Relaxed structures from a DFT study of the aqueous equilibrium [Co(HO2)(H2O)5]⁺ + HO2⁻ ⇌ [Co(HO2)2(H2O)3] + 2 H2O; ligand, in any protonation state: peroxide

They can include metastable forms and fragments. Learned potentials proposed many of the starting structures.

A dissolved species (1 Co, 10 H and 8 O atoms, quartet), relaxed in B3LYP-D4 in a continuum of water:
19
pbc="F F F"
Co 0.195 0.239 -0.014
O 1.178 -1.94 1.533
O 1.619 -0.629 1.036
O -2.485 0.559 -0.925
O -1.159 1.169 -1.104
O 1.675 0.615 -1.635
O 0.829 2.195 0.831
O -1.428 -0.002 1.491
O -0.312 -1.82 -0.706
H -1.513 -0.907 1.827
H -1.256 -2.027 -0.628
H 1.781 2.358 0.738
H 1.254 0.648 -2.51
H 2.001 -2.458 1.514
H -3.078 1.326 -1
H -2.149 0.104 0.829
H 0.405 2.927 0.354
H 0.118 -2.252 0.067
H 2.323 -0.105 -1.697

A dissolved species (1 Co, 8 H and 7 O atoms, quartet), relaxed in B3LYP-D4 in a continuum of water:
16
pbc="F F F"
Co 0.01 0.04 0.027
O 1.91 0.314 0.055
O 2.396 0.738 1.371
O -0.483 -2.319 -1.899
O 0.265 -1.084 -2.006
O -0.901 -1.614 0.476
O -0.222 1.155 1.885
O -1.053 1.483 -1.009
H -0.669 0.659 2.588
H -1.714 -1.532 0.993
H -1.039 1.505 -1.98
H -0.82 -2.209 -0.934
H 2.778 -0.081 1.734
H 0.734 1.142 2.117
H -0.975 2.405 -0.714
H -0.216 -0.603 -2.704

A dissolved species (1 Co, 6 H and 6 O atoms, quartet), relaxed in B3LYP-D4 in a continuum of water:
13
pbc="F F F"
Co -0.243 0.429 -0.23
O -0.513 0.842 -2.072
O -0.944 -0.455 -2.604
O 0.313 1.634 1.161
O 1.772 1.539 1.307
O -2.053 -0.27 0.517
O 1.364 -0.88 0.062
H -2.06 -0.559 1.445
H 1.18 -1.72 0.514
H 1.88 1.551 2.274
H -0.147 -0.771 -3.065
H 1.906 -0.345 0.68
H -2.456 -0.996 0.013

A dissolved species (1 Co, 10 H and 8 O atoms, quartet), relaxed in B3LYP-D4 in a continuum of water:
19
pbc="F F F"
Co 0.219 0.274 -0.1
O 1.348 -2.007 1.175
O 1.741 -0.659 0.738
O -2.538 0.647 -0.697
O -1.237 1.276 -0.967
O 1.504 0.777 -1.847
O 0.984 2.167 0.783
O -1.236 -0.1 1.545
O -0.354 -1.732 -0.891
H -1.281 -1.032 1.81
H -1.287 -1.953 -0.742
H 0.258 2.763 1.028
H 1.02 0.691 -2.685
H 2.162 -2.518 1.032
H -3.134 1.413 -0.648
H -2.023 0.05 0.973
H 1.461 2.004 1.612
H 0.147 -2.218 -0.196
H 2.245 0.155 -1.924

A dissolved species (1 Co, 8 H and 7 O atoms, quartet), relaxed in B3LYP-D4 in a continuum of water:
16
pbc="F F F"
Co 0.08 -0.002 0.153
O 1.869 -0.047 -0.56
O 2.389 1.274 -0.927
O -1.981 -1.122 -1.46
O -1.573 0.135 -0.821
O -0.043 -0.133 2.219
O -0.048 -2.204 0.071
O 0.204 2.194 0.339
H -0.47 2.663 -0.179
H -0.539 -0.87 2.61
H 0.702 -2.617 -0.385
H 2.334 1.265 -1.899
H -2.882 -1.249 -1.115
H -0.288 0.661 2.722
H -0.788 -2.209 -0.578
H 1.033 2.26 -0.188

A dissolved species (1 Co, 8 H and 7 O atoms, quartet), relaxed in B3LYP-D4 in a continuum of water:
16
pbc="F F F"
Co -0.001 0.029 -0.053
O -0.746 1.506 -1.046
O 0.044 1.859 -2.23
O -0.635 -1.773 -0.274
O -1.578 -2.215 0.759
O 1.474 0.457 1.336
O -1.528 0.349 1.531
O 1.562 -0.262 -1.57
H 1.449 -1.073 -2.09
H 2.328 0.001 1.263
H 0.465 2.696 -1.965
H -1.79 -0.6 1.556
H 1.248 0.472 -2.146
H -2.369 -2.442 0.239
H -1.165 0.542 2.41
H 1.242 0.454 2.279

A dissolved species (1 Co, 8 H and 7 O atoms, quartet), relaxed in B3LYP-D4 in a continuum of water:
16
pbc="F F F"
Co 0.024 -0.024 -0.026
O -0.384 1.6 -0.968
O -1.673 2.196 -0.6
O -0.738 -1.761 -0.376
O -0.113 -2.434 -1.519
O 1.342 0.12 1.571
O -1.651 0.387 1.378
O 1.695 -0.44 -1.398
H 2.53 -0.647 -0.951
H 2.144 -0.429 1.556
H -1.425 3.108 -0.37
H -1.361 0.689 2.253
H 1.331 -1.305 -1.695
H -0.771 -2.315 -2.226
H -1.935 1.2 0.899
H 0.985 0.057 2.472

A dissolved species (1 Co, 8 H and 7 O atoms, quartet), relaxed in B3LYP-D4 in a continuum of water:
16
pbc="F F F"
Co 0.106 0.152 -0.137
O 0.853 1.866 0.337
O -0.141 2.941 0.432
O 0.197 -0.52 -1.943
O 1.259 -1.509 -2.152
O 2.023 -0.837 0.325
O -1.826 1.127 -0.582
O -0.828 -0.958 1.35
H -0.211 3.086 1.391
H 0.765 -2.343 -2.228
H 2.045 -1.344 -0.519
H 1.976 -1.501 1.03
H -2.57 0.819 -0.041
H -1.557 1.992 -0.195
H -1.74 -1.258 1.202
H -0.35 -1.713 1.729

A dissolved species (1 Co, 10 H and 8 O atoms, quartet), relaxed in B3LYP-D4 in a continuum of water:
19
pbc="F F F"
Co -0.118 -0.063 0.018
O 1.726 0.246 -0.622
O 2.02 -0.738 -1.676
O -1.987 -0.369 0.566
O -2.501 0.705 1.425
O 0.366 -2.23 -0.003
O 0.549 0.151 2.118
O -0.622 2.103 0.096
O -0.653 -0.383 -2.137
H 2.893 -0.457 -1.997
H -2.21 0.439 2.314
H 1.1 -2.237 -0.647
H -0.324 -2.785 -0.399
H 1.513 0.068 2.2
H 0.342 1.027 2.482
H -1.386 1.968 0.704
H 0.016 2.636 0.594
H -0.982 0.423 -2.564
H 0.258 -0.504 -2.473

A dissolved species (1 Co, 8 H and 7 O atoms, quartet), relaxed in B3LYP-D4 in a continuum of water:
16
pbc="F F F"
Co 0.054 -0.063 0.083
O 1.588 -0.237 -2.296
O 0.194 -0.177 -1.841
O 0.111 -1.541 1.309
O -1.146 -2.288 1.43
O 2.207 0.275 0.27
O -0.39 1.78 0.919
O -2.149 -0.343 -0.115
H -1.269 2.153 0.742
H -2.149 -1.173 0.416
H 2.455 1.182 0.509
H 1.642 0.52 -2.905
H -1.362 -2.185 2.373
H 2.381 0.197 -0.697
H -2.412 -0.609 -1.011
H 0.243 2.508 0.813

A dissolved species (1 Co, 6 H and 6 O atoms, quartet), relaxed in B3LYP-D4 in a continuum of water:
13
pbc="F F F"
Co -0.134 0.183 -0.175
O -0.553 1.948 0.402
O 0.67 2.758 0.392
O -1.219 -1.688 -1.892
O 0.05 -0.984 -1.672
O 1.786 0.225 0.672
O -1.603 -0.996 0.75
H 0.587 3.26 1.221
H -0.915 -2.582 -2.126
H 2.508 -0.157 0.146
H 1.949 1.19 0.709
H -1.784 -1.647 0.039
H -1.343 -1.508 1.534

A dissolved species (1 Co, 10 H and 8 O atoms, quartet), relaxed in B3LYP-D4 in a continuum of water:
19
pbc="F F F"
Co -0.186 0.247 0.015
O -0.912 0.081 -1.81
O -0.42 -1.143 -2.46
O 0.522 0.516 1.835
O 1.123 -0.723 2.35
O -2.134 1.099 0.654
O 1.666 -0.663 -0.83
O -0.734 -1.791 0.712
O 0.416 2.34 -0.458
H -0.349 -0.871 -3.391
H 0.923 -0.673 3.299
H -2.4 1.865 0.12
H -2.084 1.437 1.563
H 1.193 -1.076 -1.588
H 2.009 -1.401 -0.303
H -0.07 -1.798 1.439
H -0.467 -2.5 0.107
H 0.756 2.421 -1.363
H 1.147 2.635 0.109

A dissolved species with 12 outer waters (1 Co, 34 H and 20 O atoms, quartet), relaxed in B3LYP-D4 in a continuum of water:
55
pbc="F F F"
Co 0.255 -0.276 0.417
O 1.377 -2.658 1.731
O 1.764 -1.324 1.292
O -2.541 0.442 -0.22
O -1.167 0.742 -0.593
O 1.581 0.255 -1.277
O 0.986 1.566 1.381
O -1.259 -0.532 1.981
O -0.272 -2.187 -0.46
H -1.248 -1.387 2.482
H -1.24 -2.315 -0.628
H 0.243 1.895 1.951
H 1.049 0.185 -2.101
H 2.253 -3.123 1.774
H -2.85 1.309 0.145
H -2.067 -0.498 1.431
H 1.711 1.314 2.004
H 0.013 -2.833 0.21
H 2.302 -0.4 -1.355
O 3.944 -3.604 1.591
H 4.064 -4.542 1.376
H 4.072 -3.131 0.743
O -1.031 3.309 -1.26
H -0.147 3.594 -0.932
H -1.057 2.333 -1.038
O -2.894 -2.173 -1.144
H -2.741 -2.091 -2.116
H -2.977 -1.247 -0.835
O 1.506 3.757 -0.203
H 2.165 3.519 -0.872
H 1.416 2.952 0.362
O -1.241 2.13 2.844
H -1.375 1.163 2.749
H -1.858 2.52 2.185
O -2.879 3.01 0.754
H -3.678 3.558 0.773
H -2.298 3.382 0.047
O -0.549 0.201 -3.114
H -0.91 0.373 -2.197
H -0.621 1.075 -3.561
O 2.856 0.361 2.986
H 2.533 -0.402 2.422
H 3.785 0.485 2.742
O 3.445 -1.858 -0.683
H 2.8 -1.669 0.061
H 3.024 -2.553 -1.211
O -0.744 2.862 -3.961
H -1.567 3.101 -4.413
H -0.884 3.126 -3.016
O -2.273 -1.782 -3.824
H -1.757 -2.517 -4.188
H -1.613 -1.06 -3.659
O -0.821 -2.837 3.305
H -0.652 -2.689 4.247
H 0.068 -2.833 2.874

A dissolved species with 12 outer waters (1 Co, 32 H and 19 O atoms, quartet), relaxed in B3LYP-D4 in a continuum of water:
52
pbc="F F F"
Co -0.015 0.148 0.713
O 1.905 0.078 0.349
O 2.416 1.284 -0.288
O -1.706 -1.324 -1.119
O -1.474 0.003 -0.569
O -0.55 0.117 2.694
O 0.03 -2.12 0.779
O 0.121 2.308 0.694
H -0.532 2.862 0.184
H -0.189 -0.664 3.178
H 0.828 -2.382 0.255
H 2.238 1.093 -1.257
H -2.692 -1.331 -1.266
H -0.247 0.936 3.161
H -0.729 -2.253 0.175
H 0.985 2.355 0.226
O 1.858 0.693 -2.829
H 1.357 -0.158 -2.829
H 1.237 1.356 -3.215
O 4.194 -3.129 1.265
H 3.843 -2.382 1.815
H 3.963 -3.931 1.757
O 2.346 -2.337 -0.668
H 3.022 -2.76 -0.09
H 2.343 -1.381 -0.388
O -3.809 0.686 0.655
H -3.83 0.332 1.556
H -2.904 0.471 0.314
O 3.081 -0.98 2.58
H 2.299 -1.393 2.997
H 2.713 -0.504 1.793
O 0.528 -1.751 -2.75
H 1.143 -2.154 -2.104
H -0.307 -1.624 -2.25
O 0.24 2.604 3.432
H 1.155 2.693 3.741
H 0.288 2.701 2.453
O -1.724 3.75 -0.615
H -1.957 3.125 -1.346
H -1.361 4.534 -1.055
O 0.075 2.536 -3.859
H -0.064 2.391 -4.807
H -0.766 2.246 -3.427
O 0.63 -2.208 3.428
H 0.341 -2.476 2.527
H 0.344 -2.907 4.035
O -2.107 1.754 -2.421
H -1.87 1.043 -1.754
H -2.974 1.515 -2.781
O -4.39 -1.097 -1.368
H -4.9 -1.88 -1.11
H -4.426 -0.491 -0.59
